Relaxed structures from a DFT study of a vacancy of S beside a vacancy of S in the same plane in free-standing monolayer GeS (puckered)

They can include metastable forms and reference structures, such as a clean host or a free molecule. Learned potentials proposed many of the starting structures, and made any amorphous part.

A slab (Ge50S48, charge +2, net moment 2 μB), relaxed in HSE06:
98
Lattice="17.7165 0 0 0 23.2662 0 0 0 19" pbc="T T F"
Ge 0.105 4.695 7.597
S 15.939 3.202 7.657
Ge 14.054 4.812 7.827
Ge 10.564 4.661 7.925
Ge 3.459 4.692 8.049
Ge 7.074 4.727 7.996
Ge 14.247 23.085 8.006
S 5.255 3.112 8.149
S 12.406 3.071 8.118
Ge 14.144 9.29 8.141
Ge 7.069 23.124 8.065
Ge 10.653 23.231 8.103
S 8.803 3.037 8.217
Ge 3.588 9.342 8.158
Ge 7.099 9.276 8.162
Ge 10.601 9.285 8.161
Ge 17.712 9.351 8.154
Ge 17.659 23.171 8.241
Ge 0.001 13.893 8.333
Ge 3.561 13.894 8.34
Ge 7.092 13.907 8.329
Ge 10.629 13.913 8.325
Ge 14.165 13.903 8.316
Ge 3.631 0.084 8.383
S 8.854 7.637 8.418
S 1.787 7.728 8.357
S 5.312 7.659 8.4
S 12.381 7.652 8.382
S 15.953 7.665 8.368
Ge 0.054 18.498 8.4
Ge 3.503 18.524 8.396
Ge 14.198 18.542 8.356
Ge 7.075 18.595 8.376
Ge 10.646 18.598 8.366
S 1.645 3.02 8.467
S 16.06 21.516 8.528
S 8.88 21.622 8.539
S 1.78 12.279 8.6
S 5.33 12.282 8.619
S 8.862 12.298 8.611
S 12.397 12.289 8.6
S 15.936 12.283 8.591
S 5.196 21.592 8.56
S 12.453 21.648 8.571
S 1.783 16.885 8.74
S 5.304 16.991 8.727
S 8.859 17.023 8.727
S 12.413 16.987 8.718
S 15.976 16.954 8.713
Ge 16.468 1.919 9.478
S 1.727 22.396 9.506
S 17.691 5.32 9.988
Ge 4.863 1.841 10.1
S 14.499 0.969 10.161
S 14.182 5.24 10.182
S 6.978 0.795 10.276
S 10.684 0.894 10.314
S 10.626 5.221 10.272
S 3.525 5.321 10.345
S 7.062 5.273 10.33
Ge 12.488 2.543 10.44
Ge 8.795 2.459 10.541
S 3.546 9.883 10.498
S 7.095 9.876 10.495
S 10.629 9.879 10.491
S 14.169 9.866 10.47
S 17.708 9.895 10.482
Ge 12.385 6.834 10.637
Ge 15.856 6.901 10.609
Ge 1.782 6.954 10.6
S 7.097 14.605 10.642
S 10.632 14.607 10.639
S 14.173 14.579 10.634
S 10.654 19.422 10.65
S 14.207 19.363 10.648
Ge 0.774 3.123 10.685
Ge 5.334 6.93 10.684
Ge 8.858 6.852 10.69
S 3.563 14.547 10.665
S 17.713 14.534 10.66
S 0.011 19.277 10.721
S 3.532 19.318 10.704
S 7.077 19.418 10.66
Ge 1.774 11.493 10.871
Ge 5.333 11.479 10.89
Ge 8.862 11.482 10.879
Ge 12.398 11.475 10.867
Ge 15.925 11.489 10.86
Ge 15.983 20.921 10.912
Ge 5.285 20.981 10.912
Ge 8.868 21.037 10.888
Ge 12.443 21.001 10.915
Ge 1.777 16.113 11.032
Ge 15.953 16.146 11.008
Ge 5.315 16.173 11.016
Ge 8.865 16.206 11.006
Ge 12.411 16.189 11.001
Ge 1.762 20.706 11.403

A slab (Ge50S48, charge +2), relaxed in HSE06:
98
Lattice="17.7165 0 0 0 23.2662 0 0 0 19" pbc="T T F"
Ge 3.652 0.004 7.848
Ge 17.534 0.247 8.054
Ge 0.101 4.592 8.118
Ge 14.143 4.783 8.133
Ge 14.167 23.19 8.067
Ge 10.692 0.043 8.245
S 15.948 3.114 8.164
Ge 10.669 4.714 8.231
Ge 0.051 18.529 8.236
Ge 7.048 4.536 8.314
Ge 0.027 9.287 8.295
Ge 14.159 9.298 8.272
Ge 0.012 13.855 8.317
Ge 14.142 13.869 8.318
Ge 3.534 18.54 8.306
Ge 14.194 18.623 8.294
Ge 7.185 0.265 8.422
S 12.452 3.097 8.444
Ge 3.401 4.453 8.428
Ge 7.039 9.098 8.383
Ge 10.545 9.146 8.352
Ge 3.573 9.185 8.375
Ge 3.567 13.843 8.353
Ge 7.082 13.851 8.375
Ge 10.597 13.873 8.357
Ge 7.059 18.635 8.361
Ge 10.609 18.655 8.35
S 16.021 21.69 8.44
S 8.913 3.045 8.532
S 15.944 7.686 8.525
S 12.415 21.634 8.536
S 1.768 7.63 8.621
S 12.395 7.631 8.575
S 15.931 12.276 8.642
S 1.802 16.939 8.637
S 15.972 17.005 8.623
S 1.644 2.786 8.675
S 5.2 2.845 8.661
S 8.791 7.441 8.691
S 5.284 7.482 8.719
S 5.325 12.241 8.707
S 1.786 12.252 8.665
S 8.848 12.255 8.716
S 12.365 12.264 8.676
S 5.307 17.015 8.696
S 8.826 17.066 8.712
S 12.397 17.067 8.671
S 8.839 21.82 8.69
S 5.288 21.988 8.776
S 1.812 22.401 9.021
S 14.372 0.747 10.337
Ge 16.265 2.135 10.265
Ge 1.063 1.251 10.414
S 17.666 5.276 10.432
S 10.823 0.799 10.527
S 14.222 5.302 10.47
S 0.045 19.409 10.521
S 10.697 5.283 10.585
S 10.602 9.845 10.647
S 14.164 9.921 10.596
S 17.702 9.938 10.613
S 0 14.609 10.613
S 10.625 14.676 10.637
S 14.169 14.657 10.602
S 3.514 19.41 10.614
S 10.631 19.443 10.641
S 14.249 19.433 10.581
S 7.212 0.998 10.735
Ge 12.618 2.413 10.747
S 6.998 5.017 10.688
S 3.442 5.198 10.684
S 3.536 9.894 10.671
S 7.074 9.855 10.663
S 3.546 14.602 10.653
S 7.081 14.643 10.663
S 7.04 19.478 10.655
Ge 15.97 6.928 10.806
Ge 15.999 21.058 10.773
Ge 9.135 2.474 10.877
Ge 1.671 6.871 10.897
Ge 12.483 6.926 10.871
Ge 15.93 11.544 10.94
Ge 15.957 16.231 10.927
Ge 12.449 21.024 10.876
Ge 5.611 2.763 10.979
Ge 5.24 6.761 10.999
Ge 8.876 6.775 10.963
Ge 1.767 11.524 10.965
Ge 5.317 11.486 10.999
Ge 8.84 11.466 10.995
Ge 12.373 11.49 10.958
Ge 1.772 16.188 10.953
Ge 5.302 16.208 11.001
Ge 8.846 16.255 10.998
Ge 12.406 16.269 10.958
Ge 8.874 21.053 10.986
Ge 5.26 20.986 11.052
Ge 1.753 20.863 11.152

A slab (Ge50S48, charge +1, net moment 1 μB), relaxed in HSE06:
98
Lattice="17.7165 0 0 0 23.2662 0 0 0 19" pbc="T T F"
Ge 0.098 4.637 7.706
S 15.946 3.164 7.76
Ge 14.097 4.757 7.93
Ge 17.667 23.118 7.893
Ge 10.588 4.642 8.047
Ge 14.24 23.062 8.01
Ge 7.06 4.694 8.122
Ge 7.077 23.073 8.071
Ge 10.651 23.177 8.102
S 12.416 3.048 8.207
S 5.251 3.079 8.249
Ge 3.424 4.63 8.178
S 8.813 3.024 8.301
Ge 3.567 9.315 8.335
Ge 7.086 9.268 8.327
Ge 10.6 9.281 8.321
Ge 14.149 9.287 8.303
Ge 17.714 9.322 8.325
Ge 3.65 0.016 8.397
Ge 0.003 13.891 8.428
Ge 3.556 13.89 8.444
Ge 7.087 13.897 8.435
Ge 10.627 13.906 8.431
Ge 14.168 13.9 8.412
Ge 0.064 18.512 8.37
Ge 3.509 18.526 8.412
Ge 14.19 18.548 8.356
Ge 7.082 18.565 8.401
Ge 10.644 18.565 8.383
S 16.012 21.459 8.398
S 1.778 7.701 8.55
S 12.38 7.66 8.536
S 15.946 7.664 8.534
S 5.236 21.523 8.529
S 8.881 21.558 8.521
S 12.428 21.586 8.521
S 1.627 2.971 8.581
S 8.847 7.638 8.572
S 5.303 7.651 8.565
S 1.777 12.28 8.727
S 5.324 12.279 8.744
S 8.859 12.293 8.734
S 12.397 12.29 8.72
S 15.939 12.284 8.713
S 12.414 16.966 8.743
S 15.977 16.963 8.713
S 1.789 16.884 8.755
S 5.304 16.971 8.752
S 8.859 16.982 8.753
S 1.751 22.286 9.327
Ge 16.579 1.68 9.445
S 17.666 5.248 10.105
S 14.5 0.853 10.175
Ge 4.856 1.743 10.162
S 6.995 0.712 10.291
S 10.697 0.797 10.326
S 14.171 5.196 10.296
S 10.626 5.195 10.394
Ge 12.559 2.407 10.507
S 7.061 5.231 10.459
S 3.521 5.255 10.476
Ge 8.82 2.355 10.597
S 10.627 9.898 10.643
S 14.167 9.89 10.625
S 17.705 9.912 10.643
S 14.221 19.39 10.624
S 3.542 9.902 10.662
S 7.089 9.891 10.651
S 3.556 14.59 10.748
S 7.092 14.629 10.729
S 10.636 14.63 10.728
S 14.182 14.625 10.707
S 17.71 14.59 10.73
S 0.016 19.324 10.651
S 3.532 19.322 10.699
S 7.086 19.381 10.675
S 10.657 19.392 10.653
Ge 0.663 2.992 10.804
Ge 1.746 6.839 10.769
Ge 8.858 6.808 10.826
Ge 12.395 6.786 10.771
Ge 15.864 6.815 10.754
Ge 5.315 6.864 10.829
Ge 15.998 21.005 10.76
Ge 5.295 20.962 10.879
Ge 8.875 21.007 10.87
Ge 12.441 21.002 10.863
Ge 1.768 11.513 11.003
Ge 5.327 11.5 11.02
Ge 8.857 11.5 11.007
Ge 12.398 11.5 10.992
Ge 15.926 11.513 10.987
Ge 8.865 16.237 11.045
Ge 12.413 16.234 11.034
Ge 15.956 16.224 11.018
Ge 1.774 16.182 11.054
Ge 5.314 16.218 11.051
Ge 1.761 20.801 11.294

A slab (Ge50S48), relaxed in HSE06:
98
Lattice="17.7165 0 0 0 23.2662 0 0 0 19" pbc="T T F"
Ge 7.177 23.083 7.931
Ge 10.654 23.142 8.025
Ge 14.158 23.138 8.002
Ge 17.542 0.232 8.08
Ge 0.113 4.453 8.101
Ge 7.046 4.63 8.146
Ge 10.587 4.59 8.115
Ge 14.125 4.649 8.076
Ge 3.49 18.581 8.135
Ge 3.864 0.296 8.165
S 15.928 3.003 8.174
Ge 0.014 9.214 8.221
Ge 3.536 9.206 8.235
Ge 7.057 9.199 8.228
Ge 10.61 9.223 8.225
Ge 14.167 9.22 8.207
Ge 0.004 13.884 8.235
Ge 3.545 13.889 8.231
Ge 7.078 13.912 8.231
Ge 10.628 13.924 8.246
Ge 14.181 13.902 8.235
Ge 0.046 18.564 8.177
Ge 7.082 18.629 8.193
Ge 10.656 18.585 8.199
Ge 14.21 18.592 8.206
S 5.302 21.578 8.196
S 5.292 2.982 8.317
S 12.393 2.989 8.334
Ge 3.42 4.419 8.253
S 8.929 21.483 8.335
S 8.811 2.988 8.359
S 12.424 21.534 8.381
S 16.01 21.644 8.372
S 1.772 7.605 8.535
S 5.291 7.584 8.532
S 8.844 7.61 8.524
S 12.388 7.615 8.505
S 15.943 7.61 8.483
S 1.775 12.284 8.544
S 15.945 12.285 8.543
S 1.771 16.939 8.513
S 5.282 17.034 8.506
S 8.852 17.007 8.52
S 12.447 16.985 8.532
S 15.989 16.994 8.528
S 1.692 2.703 8.629
S 5.318 12.296 8.552
S 8.855 12.318 8.556
S 12.398 12.312 8.551
S 1.776 22.462 9.116
S 7.041 0.526 10.194
S 10.63 0.647 10.298
S 14.254 0.633 10.264
Ge 4.875 1.618 10.29
Ge 16.183 2.061 10.328
Ge 1.139 1.178 10.422
S 10.616 5.224 10.435
S 14.175 5.209 10.4
S 17.694 5.197 10.394
S 3.512 19.452 10.387
S 3.523 5.182 10.518
S 7.066 5.222 10.47
S 3.542 9.941 10.528
S 7.079 9.937 10.519
S 10.623 9.946 10.518
S 14.168 9.933 10.504
S 17.711 9.934 10.516
S 0.01 14.627 10.527
S 3.549 14.645 10.517
S 7.072 14.693 10.508
S 10.632 14.683 10.528
S 14.195 14.653 10.521
S 10.657 19.322 10.481
S 0.036 19.39 10.452
S 7.046 19.408 10.462
S 14.238 19.377 10.487
Ge 5.301 21.122 10.514
Ge 8.743 2.182 10.621
Ge 12.429 2.247 10.612
Ge 15.954 6.809 10.749
Ge 8.875 20.967 10.681
Ge 12.418 20.955 10.717
Ge 15.983 21.022 10.68
Ge 1.748 6.782 10.803
Ge 5.281 6.804 10.815
Ge 8.836 6.823 10.8
Ge 12.401 6.812 10.773
Ge 1.767 11.538 10.834
Ge 5.312 11.545 10.839
Ge 8.846 11.546 10.836
Ge 12.403 11.544 10.83
Ge 15.94 11.536 10.828
Ge 1.776 16.236 10.813
Ge 15.971 16.245 10.825
Ge 5.295 16.288 10.802
Ge 8.852 16.299 10.808
Ge 12.425 16.272 10.822
Ge 1.77 20.876 11.069

A slab (Ge50S48, charge -1, net moment 1 μB), relaxed in r2SCAN+rVV10:
98
Lattice="17.6653 0 0 0 23.0312 0 0 0 19" pbc="T T F"
Ge 0.185 22.821 7.879
Ge 7.219 22.803 7.946
S 5.422 21.21 8.097
Ge 10.685 22.919 8.143
Ge 3.787 22.99 8.08
Ge 3.56 18.303 8.219
Ge 14.269 22.984 8.179
Ge 6.87 4.478 8.346
Ge 10.494 4.557 8.311
Ge 17.615 4.599 8.255
Ge 14 4.696 8.281
Ge 0.047 18.343 8.318
Ge 7.134 18.333 8.307
Ge 10.681 18.334 8.343
S 1.973 21.315 8.28
Ge 3.325 4.364 8.417
Ge 14.195 18.359 8.37
S 8.977 21.236 8.411
S 5.128 2.827 8.511
S 8.719 2.93 8.494
S 12.304 2.988 8.52
S 15.777 3.113 8.506
Ge 3.495 9.149 8.506
Ge 6.977 9.122 8.502
Ge 10.489 9.185 8.498
Ge 14.065 9.21 8.494
Ge 17.643 9.181 8.498
Ge 3.534 13.765 8.482
Ge 7.063 13.783 8.496
Ge 10.596 13.775 8.52
Ge 14.131 13.755 8.516
Ge 17.66 13.754 8.498
S 12.486 21.362 8.499
S 16.034 21.356 8.484
S 1.488 2.816 8.624
S 5.348 16.734 8.648
S 12.274 7.608 8.74
S 15.84 7.602 8.737
S 1.786 16.712 8.651
S 8.904 16.734 8.693
S 12.445 16.742 8.736
S 15.944 16.75 8.713
S 5.22 7.509 8.785
S 8.748 7.533 8.766
S 1.728 7.564 8.78
S 15.89 12.145 8.83
S 1.763 12.161 8.815
S 5.299 12.173 8.818
S 8.82 12.179 8.83
S 12.352 12.158 8.833
Ge 0.438 1.146 10.005
S 6.962 0.432 10.224
Ge 4.669 1.286 10.35
S 10.575 0.607 10.422
S 14.238 0.665 10.448
S 3.585 19.171 10.436
Ge 5.308 20.864 10.442
S 7.098 19.15 10.546
S 10.508 5.15 10.642
S 17.579 5.202 10.609
S 14.028 5.251 10.618
S 10.688 19.128 10.594
S 0.112 19.16 10.563
S 14.238 19.176 10.629
Ge 1.875 20.87 10.571
Ge 8.644 2.087 10.729
S 3.431 5.072 10.717
S 6.957 5.081 10.672
Ge 12.388 2.185 10.787
Ge 15.953 2.402 10.789
S 3.509 9.85 10.812
S 7.021 9.835 10.804
S 10.54 9.845 10.81
S 14.09 9.837 10.814
S 17.641 9.84 10.811
S 0.025 14.505 10.776
S 3.554 14.523 10.755
S 7.081 14.541 10.772
S 10.621 14.516 10.801
S 14.163 14.495 10.798
Ge 8.883 20.739 10.762
Ge 12.445 20.776 10.826
Ge 16.042 20.787 10.791
Ge 1.713 6.722 11.043
Ge 5.191 6.663 11.049
Ge 8.711 6.697 11.024
Ge 12.249 6.797 11.002
Ge 15.836 6.803 11.002
Ge 1.792 16.146 10.976
Ge 12.404 16.124 11.047
Ge 15.933 16.127 11.027
Ge 5.313 16.169 10.973
Ge 8.857 16.157 11.012
Ge 8.779 11.449 11.117
Ge 12.322 11.442 11.121
Ge 15.873 11.44 11.121
Ge 1.747 11.453 11.11
Ge 5.274 11.455 11.11

A slab (Ge50S48, charge -1, net moment 1 μB), relaxed in r2SCAN+rVV10:
98
Lattice="17.6653 0 0 0 23.0312 0 0 0 19" pbc="T T F"
Ge 0.127 0.006 8.047
Ge 7.197 22.817 7.969
Ge 3.767 0.006 8.127
Ge 0.007 4.58 8.108
Ge 10.678 22.91 8.126
Ge 14.233 22.944 8.114
Ge 10.5 4.549 8.217
Ge 14.02 4.664 8.161
Ge 3.538 18.364 8.227
S 5.39 21.238 8.152
S 15.831 3.072 8.273
Ge 3.382 4.395 8.295
Ge 6.902 4.487 8.266
Ge 0.037 18.369 8.286
Ge 7.12 18.377 8.305
Ge 10.665 18.356 8.329
Ge 14.185 18.374 8.343
S 8.739 2.924 8.44
S 12.317 2.974 8.419
Ge 7.001 9.138 8.403
Ge 3.513 9.167 8.395
Ge 10.522 9.173 8.406
Ge 14.079 9.201 8.384
Ge 17.652 9.192 8.382
Ge 3.538 13.785 8.413
Ge 7.066 13.798 8.431
Ge 14.13 13.776 8.442
Ge 17.664 13.776 8.422
S 8.961 21.246 8.419
S 1.916 21.442 8.393
S 1.57 2.837 8.533
S 5.168 2.848 8.461
Ge 10.597 13.792 8.453
S 12.464 21.338 8.493
S 16.028 21.408 8.475
S 12.305 7.584 8.646
S 15.856 7.598 8.614
S 1.781 16.745 8.622
S 5.328 16.783 8.621
S 5.242 7.529 8.674
S 8.77 7.539 8.667
S 1.742 7.579 8.652
S 1.768 12.176 8.724
S 5.303 12.186 8.735
S 8.825 12.188 8.75
S 12.354 12.174 8.749
S 15.893 12.165 8.735
S 8.885 16.762 8.668
S 12.431 16.757 8.692
S 15.938 16.763 8.663
S 6.981 0.467 10.24
Ge 0.91 1.245 10.255
S 10.604 0.635 10.397
S 14.255 0.701 10.376
Ge 4.688 1.37 10.353
Ge 16.129 2.207 10.435
S 10.533 5.152 10.546
S 14.084 5.188 10.501
S 17.595 5.192 10.461
S 0.078 19.166 10.535
S 3.561 19.19 10.46
Ge 5.29 20.882 10.491
S 3.449 5.105 10.598
S 6.981 5.114 10.588
S 10.672 19.123 10.594
S 7.084 19.169 10.556
S 14.225 19.16 10.609
Ge 8.669 2.121 10.694
Ge 12.396 2.243 10.705
S 3.516 9.849 10.706
S 7.034 9.834 10.709
S 10.56 9.834 10.716
S 14.105 9.833 10.702
S 17.648 9.841 10.697
S 0.022 14.501 10.708
S 3.55 14.523 10.693
S 7.072 14.539 10.712
S 10.616 14.514 10.74
S 14.161 14.495 10.73
Ge 1.837 20.864 10.656
Ge 8.877 20.749 10.768
Ge 12.439 20.755 10.821
Ge 16.014 20.803 10.771
Ge 1.714 6.729 10.912
Ge 5.205 6.697 10.943
Ge 8.743 6.718 10.929
Ge 12.306 6.755 10.903
Ge 15.863 6.779 10.874
Ge 1.784 16.142 10.936
Ge 5.305 16.168 10.935
Ge 8.796 11.441 11.031
Ge 12.338 11.435 11.03
Ge 15.881 11.439 11.02
Ge 1.752 11.45 11.013
Ge 5.281 11.451 11.022
Ge 8.85 16.149 10.976
Ge 12.401 16.119 10.998
Ge 15.931 16.124 10.972

A slab (Ge50S48, charge -1, net moment 1 μB), relaxed in r2SCAN+rVV10:
98
Lattice="17.6653 0 0 0 23.0312 0 0 0 19" pbc="T T F"
Ge 1.94 22.941 7.647
S 1.806 20.621 8.061
Ge 17.22 0.313 8.247
S 15.797 3.338 8.184
Ge 0.029 4.764 8.247
Ge 14.159 22.83 8.2
Ge 3.491 4.324 8.34
Ge 13.983 4.854 8.316
S 1.577 2.926 8.422
Ge 10.522 4.616 8.401
Ge 17.645 18.388 8.442
Ge 10.658 22.878 8.354
Ge 7.228 0.012 8.546
S 5.167 2.619 8.545
S 12.351 3.072 8.539
Ge 6.91 4.342 8.453
Ge 3.67 18.434 8.489
Ge 0.027 9.213 8.619
Ge 14.103 9.259 8.637
Ge 7.058 18.336 8.629
Ge 14.158 18.27 8.564
S 15.986 21.327 8.594
S 8.82 2.921 8.687
Ge 6.996 9.145 8.691
Ge 3.544 9.168 8.66
Ge 10.506 9.21 8.698
Ge 0.018 13.794 8.669
Ge 3.556 13.796 8.702
Ge 10.617 18.337 8.655
S 12.378 21.242 8.683
S 15.881 7.633 8.825
Ge 7.074 13.791 8.79
Ge 10.573 13.759 8.764
Ge 14.112 13.783 8.751
S 1.84 16.855 8.778
S 8.894 21.29 8.769
S 5.258 7.513 8.92
S 8.762 7.54 8.91
S 1.773 7.58 8.87
S 12.318 7.653 8.888
S 15.885 16.666 8.929
S 1.784 12.187 8.994
S 5.305 12.185 9.046
S 12.337 12.152 9.045
S 15.907 12.19 9.002
S 5.372 16.704 9.015
S 12.372 16.715 8.991
S 8.83 16.771 9.033
S 8.817 12.153 9.078
S 5.125 21.991 9.056
Ge 1.584 1.075 10.056
Ge 16.333 1.915 10.071
Ge 4.753 1.031 10.323
Ge 1.77 20.843 10.332
S 14.275 0.707 10.393
S 10.726 0.689 10.602
S 17.607 5.144 10.626
S 3.458 4.972 10.672
S 10.582 5.196 10.739
S 14.113 5.235 10.684
S 0.051 19.138 10.716
S 7.217 0.656 10.831
Ge 12.513 2.302 10.81
S 6.976 5.011 10.757
S 14.211 19.137 10.808
S 3.558 19.224 10.75
S 0.004 9.829 10.94
S 0.056 14.553 10.938
S 10.65 19.116 10.912
S 7.037 19.253 10.86
Ge 15.985 20.775 10.929
Ge 8.935 2.296 11.012
S 3.517 9.823 10.975
S 7.024 9.803 11.009
S 10.559 9.793 11.02
S 14.136 9.841 10.966
S 14.138 14.44 11.048
S 3.521 14.54 10.978
Ge 12.436 20.747 11.025
Ge 1.757 6.625 11.09
Ge 5.184 6.568 11.137
Ge 8.722 6.665 11.14
Ge 12.344 6.805 11.135
Ge 15.914 6.781 11.074
S 7.082 14.455 11.095
S 10.598 14.486 11.056
Ge 1.795 16.23 11.11
Ge 8.89 20.788 11.097
Ge 15.908 16.115 11.222
Ge 5.264 20.827 11.196
Ge 1.765 11.441 11.275
Ge 5.272 11.424 11.323
Ge 12.339 11.412 11.321
Ge 15.917 11.445 11.28
Ge 5.32 16.111 11.299
Ge 8.829 16.094 11.339
Ge 12.391 16.084 11.302
Ge 8.791 11.402 11.353

A slab (Ge50S48, charge -1, net moment 1 μB), relaxed in r2SCAN+rVV10:
98
Lattice="17.6653 0 0 0 23.0312 0 0 0 19" pbc="T T F"
Ge 17.559 22.832 7.824
Ge 14.195 22.832 8.107
Ge 7.124 22.861 8.109
S 15.967 3.095 8.176
Ge 0.115 4.621 8.201
Ge 14.135 4.637 8.236
Ge 10.637 22.928 8.202
Ge 3.674 0.132 8.329
Ge 10.564 4.527 8.304
S 15.913 21.138 8.305
S 5.285 21.312 8.32
S 12.405 2.949 8.441
Ge 3.411 4.43 8.438
Ge 6.953 4.509 8.379
Ge 0.06 18.346 8.392
Ge 14.134 18.335 8.408
Ge 3.497 18.397 8.393
Ge 10.622 18.358 8.449
S 8.782 2.919 8.53
Ge 7.044 9.129 8.541
Ge 0.01 9.222 8.501
Ge 3.544 9.188 8.54
Ge 10.56 9.15 8.528
Ge 14.085 9.215 8.487
Ge 7.075 18.424 8.461
S 8.904 21.283 8.529
S 12.394 21.314 8.543
S 5.206 2.882 8.569
Ge 0.006 13.786 8.557
Ge 3.552 13.789 8.575
Ge 7.062 13.798 8.584
Ge 10.578 13.808 8.596
Ge 14.123 13.791 8.561
S 15.877 7.628 8.702
S 1.623 2.83 8.836
S 5.273 7.533 8.801
S 8.811 7.517 8.796
S 1.769 7.609 8.784
S 12.344 7.562 8.755
S 1.793 16.72 8.775
S 12.375 16.735 8.813
S 5.292 16.832 8.791
S 8.832 16.792 8.817
S 15.927 16.765 8.752
S 1.773 21.673 8.766
S 1.778 12.185 8.871
S 5.312 12.179 8.895
S 8.821 12.191 8.896
S 12.344 12.196 8.874
S 15.893 12.181 8.857
Ge 16.678 1.391 9.695
S 14.463 0.643 10.338
S 6.988 0.506 10.383
S 10.679 0.653 10.467
Ge 4.714 1.469 10.491
S 10.603 5.092 10.639
S 14.158 5.147 10.582
S 17.611 5.217 10.554
S 0.038 19.138 10.641
S 3.502 19.249 10.62
Ge 12.563 2.22 10.703
S 3.485 5.141 10.732
S 7.025 5.106 10.706
S 7.042 19.235 10.703
S 10.639 19.154 10.704
S 14.189 19.161 10.663
Ge 15.976 20.795 10.669
Ge 5.236 20.944 10.651
Ge 8.732 2.139 10.791
S 7.059 9.812 10.849
S 10.586 9.824 10.836
S 14.114 9.843 10.808
S 17.653 9.853 10.822
S 0.005 14.509 10.843
S 14.149 14.512 10.847
S 3.532 9.847 10.855
S 3.549 14.519 10.858
S 10.59 14.525 10.885
S 7.055 14.556 10.863
Ge 8.852 20.803 10.881
Ge 12.415 20.774 10.883
Ge 8.815 6.675 11.048
Ge 12.373 6.697 11.001
Ge 1.722 6.752 11.04
Ge 15.886 6.794 10.959
Ge 1.735 20.856 10.969
Ge 1.02 2.161 11.052
Ge 5.259 6.713 11.069
Ge 12.349 11.438 11.15
Ge 15.882 11.45 11.139
Ge 1.776 16.137 11.086
Ge 12.378 16.129 11.121
Ge 15.915 16.144 11.074
Ge 5.288 16.18 11.099
Ge 8.829 16.168 11.123
Ge 5.309 11.436 11.176
Ge 8.818 11.422 11.17
Ge 1.761 11.452 11.155

A slab (Ge50S48, charge -1, net moment 1 μB), relaxed in HSE06:
98
Lattice="17.7165 0 0 0 23.2662 0 0 0 19" pbc="T T F"
Ge 0.218 23.029 7.853
Ge 7.268 22.973 7.89
S 5.465 21.38 8.044
Ge 10.739 23.112 8.098
Ge 3.839 23.175 8.056
Ge 14.334 23.191 8.142
Ge 3.581 18.466 8.202
Ge 10.499 4.594 8.325
Ge 17.646 4.672 8.267
Ge 14.011 4.763 8.289
Ge 0.058 18.5 8.3
Ge 7.172 18.497 8.286
Ge 10.729 18.489 8.319
Ge 14.252 18.51 8.344
S 2.001 21.52 8.275
Ge 3.332 4.377 8.443
Ge 6.855 4.48 8.375
S 9.038 21.415 8.36
S 8.727 2.954 8.502
S 12.324 3.038 8.515
S 15.799 3.189 8.483
Ge 6.986 9.202 8.549
Ge 10.507 9.272 8.54
Ge 14.096 9.3 8.533
Ge 17.691 9.266 8.538
Ge 0.001 13.873 8.516
Ge 3.548 13.885 8.502
Ge 7.086 13.904 8.515
Ge 10.629 13.897 8.537
Ge 14.176 13.875 8.532
S 12.549 21.565 8.458
S 16.104 21.568 8.456
S 5.118 2.822 8.57
S 1.45 2.87 8.615
Ge 3.502 9.224 8.552
S 1.802 16.874 8.642
S 5.376 16.902 8.634
S 8.944 16.896 8.682
S 12.496 16.896 8.721
S 16.004 16.905 8.704
S 1.725 7.644 8.828
S 5.231 7.588 8.843
S 8.764 7.618 8.813
S 12.298 7.699 8.779
S 15.875 7.693 8.776
S 1.773 12.282 8.848
S 5.317 12.297 8.852
S 8.848 12.304 8.863
S 12.39 12.283 8.862
S 15.94 12.267 8.857
Ge 0.422 1.176 9.964
S 7.012 0.37 10.165
S 10.619 0.585 10.371
S 14.286 0.669 10.399
Ge 4.707 1.181 10.352
S 3.615 19.358 10.409
Ge 5.344 21.054 10.389
S 0.127 19.348 10.533
S 7.14 19.344 10.513
S 14.051 5.308 10.629
S 17.606 5.259 10.626
S 10.743 19.315 10.558
S 14.297 19.361 10.588
Ge 1.899 21.048 10.561
Ge 8.671 2.038 10.708
Ge 15.98 2.428 10.75
S 3.42 5.119 10.738
S 6.97 5.123 10.692
S 10.525 5.199 10.653
Ge 8.935 20.931 10.712
Ge 12.426 2.172 10.758
S 7.04 9.949 10.84
S 3.517 9.96 10.847
S 10.569 9.959 10.843
S 14.127 9.951 10.844
S 17.689 9.952 10.843
S 0.034 14.661 10.78
S 3.573 14.687 10.758
S 7.109 14.706 10.775
S 10.661 14.677 10.803
S 14.213 14.651 10.8
Ge 12.503 20.965 10.781
Ge 16.101 20.971 10.758
Ge 12.267 6.846 11.026
Ge 15.862 6.858 11.029
Ge 1.804 16.306 10.966
Ge 5.338 16.335 10.959
Ge 8.894 16.32 11
Ge 12.451 16.283 11.033
Ge 15.988 16.282 11.017
Ge 5.195 6.693 11.089
Ge 8.724 6.737 11.053
Ge 1.7 6.766 11.077
Ge 1.75 11.562 11.139
Ge 5.287 11.566 11.141
Ge 8.803 11.563 11.146
Ge 12.355 11.557 11.147
Ge 15.917 11.552 11.145
